Relaxed structures: P63/mmc WSe2(0001) on R-3c Ga2O3(0001)

7 cells of WSe2(0001) on 3 of Ga2O3(0001), with [1-540] along [10-10]; the film is strained by −1.1% and −1.1% in the plane and +0.9% along its normal. The learned potential PET-MAD placed the film on the substrate, for up to three pairs of terminations. DFT then relaxed up to 6 Å on each side of the interface, with the rest of the substrate held and the rest of the film rigid, and the same atoms of each slab alone.

The strained slab of P63/mmc WSe2(0001) alone (56 Se and 28 W atoms), relaxed in r2SCAN+rVV10:
84
Lattice="0 8.6351 0 -7.4782 -4.3175 0 0 0 38.4" pbc="T T F"
Se -6.54 -2.153 7.572
Se -3.335 -1.536 7.572
Se -5.472 0.931 7.572
Se -2.267 1.548 7.572
Se -4.404 4.015 7.572
Se -1.198 4.632 7.572
Se -0.13 7.716 7.572
W -6.895 -0.302 9.249
W -3.69 0.315 9.249
W -0.485 0.932 9.249
W -5.827 2.782 9.249
W -2.622 3.399 9.249
W -4.758 5.866 9.249
W -1.554 6.483 9.249
Se -6.54 -2.153 10.929
Se -3.335 -1.536 10.929
Se -5.471 0.931 10.929
Se -2.267 1.548 10.929
Se -4.403 4.015 10.929
Se -1.198 4.632 10.929
Se -0.13 7.716 10.929
Se -6.9 -0.311 14.219
Se -3.695 0.306 14.219
Se -0.49 0.923 14.219
Se -5.832 2.773 14.219
Se -2.627 3.39 14.219
Se -4.763 5.857 14.219
Se -1.558 6.474 14.219
W -6.544 -2.161 15.898
W -3.339 -1.545 15.898
W -5.476 0.923 15.898
W -2.271 1.539 15.898
W -4.408 4.006 15.898
W -1.203 4.623 15.898
W -0.135 7.707 15.898
Se -6.9 -0.311 17.578
Se -3.695 0.306 17.578
Se -0.49 0.923 17.578
Se -5.832 2.773 17.578
Se -2.627 3.39 17.578
Se -4.763 5.857 17.578
Se -1.558 6.474 17.578
Se -6.545 -2.16 20.822
Se -3.34 -1.544 20.822
Se -5.477 0.924 20.822
Se -2.272 1.54 20.822
Se -4.409 4.008 20.822
Se -1.204 4.624 20.822
Se -0.135 7.708 20.822
W -6.9 -0.31 22.501
W -3.695 0.307 22.501
W -0.491 0.923 22.501
W -5.832 2.774 22.501
W -2.627 3.391 22.501
W -4.764 5.858 22.501
W -1.559 6.475 22.501
Se -6.545 -2.16 24.18
Se -3.34 -1.543 24.18
Se -5.477 0.924 24.18
Se -2.272 1.541 24.18
Se -4.409 4.008 24.18
Se -1.204 4.625 24.18
Se -0.135 7.709 24.18
Se -6.901 -0.319 27.491
Se -3.696 0.298 27.491
Se -0.491 0.915 27.491
Se -5.833 2.765 27.491
Se -2.628 3.382 27.491
Se -4.765 5.849 27.491
Se -1.56 6.466 27.491
W -6.546 -2.169 29.164
W -3.341 -1.552 29.164
W -5.477 0.915 29.164
W -2.272 1.532 29.164
W -4.409 3.999 29.164
W -1.204 4.616 29.164
W -0.136 7.699 29.164
Se -6.904 -0.319 30.841
Se -3.699 0.298 30.841
Se -0.494 0.915 30.841
Se -5.836 2.765 30.841
Se -2.631 3.382 30.841
Se -4.767 5.849 30.841
Se -1.562 6.466 30.841
